Relaxed structures: P4/mmm NbRu(111) on Im-3m W(111)

1 cell of NbRu(111) on 1 of W(111), with [10-1] along [10-1]; the film is strained by +4.0% and −3.8% in the plane and +0.1% along its normal. The learned potential PET-MAD placed the film on the substrate, for up to three pairs of terminations. DFT then relaxed up to 6 Å on each side of the interface, with the rest of the substrate held and the rest of the film rigid, and the same atoms of each slab alone.

The interface (7 Nb, 7 Ru and 13 W atoms), relaxed in r2SCAN+rVV10:
27
Lattice="4.4673 0 0 -2.2336 3.8688 0 0 0 38.4" pbc="T T F"
W -2.229 3.865 7.616
W 2.24 1.286 8.346
W 0.004 2.573 9.133
W -2.23 3.867 10.103
W 2.237 1.288 11.019
W 0.002 2.579 11.929
W 0 0 12.852
W 2.236 1.289 13.789
W 0.008 2.577 14.668
W -2.227 3.866 15.593
W 2.247 1.285 16.485
W 0.017 2.571 17.409
W -2.208 3.862 18.322
Nb 2.262 1.274 19.259
Ru 0.028 2.574 20.206
Nb -2.207 3.853 21.088
Ru 2.271 1.288 21.964
Nb 0.029 2.546 23.088
Ru 2.244 3.844 23.628
Nb 2.062 1.099 24.801
Ru -0.251 2.342 25.71
Nb 1.98 3.63 26.566
Ru 1.968 1.044 27.572
Nb -0.266 2.333 28.482
Ru 1.967 3.619 29.199
Nb 1.965 1.043 30.342
Ru -0.267 2.328 30.874

The strained slab of P4/mmm NbRu(111) alone (7 Nb and 7 Ru atoms), relaxed in r2SCAN+rVV10:
14
Lattice="4.4673 0 0 -2.2336 3.8688 0 0 0 25.6" pbc="T T F"
Nb 2.268 1.305 7.117
Ru 0.033 2.602 7.957
Nb 0.032 0.019 8.49
Ru 2.271 1.326 9.636
Nb 0.048 2.597 10.559
Ru 0.03 0.026 11.334
Nb 2.174 1.268 12.389
Ru -0.139 2.511 13.297
Nb 2.092 3.8 14.154
Ru 2.079 1.213 15.16
Nb -0.154 2.502 16.069
Ru 2.079 3.789 16.787
Nb 2.077 1.212 17.93
Ru -0.155 2.497 18.462

The interface (7 Nb, 7 Ru and 13 W atoms), relaxed in r2SCAN+rVV10:
27
Lattice="4.4673 0 0 -2.2336 3.8688 0 0 0 38.4" pbc="T T F"
W -2.229 3.865 7.627
W 2.24 1.286 8.357
W 0.004 2.573 9.144
W -2.23 3.867 10.114
W 2.237 1.288 11.03
W 0.002 2.579 11.94
W 0 0 12.863
W 2.237 1.29 13.787
W 0.01 2.577 14.689
W 0.003 0.003 15.603
W 2.253 1.286 16.49
W 0.009 2.583 17.426
W -2.209 3.867 18.265
Ru 2.246 1.299 19.282
Nb 0.022 2.584 20.122
Ru 0.03 0.022 20.972
Nb 2.273 1.283 22.125
Ru 0.014 2.581 22.678
Nb 2.048 3.725 23.805
Ru 1.828 1.045 24.691
Nb -0.486 2.288 25.6
Ru 1.718 3.561 26.594
Nb 1.716 0.98 27.421
Ru -0.522 2.264 28.352
Nb 1.714 3.557 29.405
Ru 1.711 0.976 30.029
Nb -0.519 2.268 30.849

The strained slab of P4/mmm NbRu(111) alone (7 Nb and 7 Ru atoms), relaxed in r2SCAN+rVV10:
14
Lattice="4.4673 0 0 -2.2336 3.8688 0 0 0 25.6" pbc="T T F"
Ru 2.211 1.28 7.206
Nb -0.023 2.576 7.694
Ru 4.443 0.019 8.773
Nb 2.212 1.307 9.541
Ru -0.019 2.614 10.456
Nb 2.201 3.865 11.448
Ru 2.155 1.281 12.296
Nb -0.159 2.524 13.205
Ru 2.045 3.797 14.199
Nb 2.043 1.216 15.026
Ru -0.195 2.5 15.957
Nb 2.041 3.793 17.01
Ru 2.038 1.212 17.634
Nb -0.192 2.504 18.453
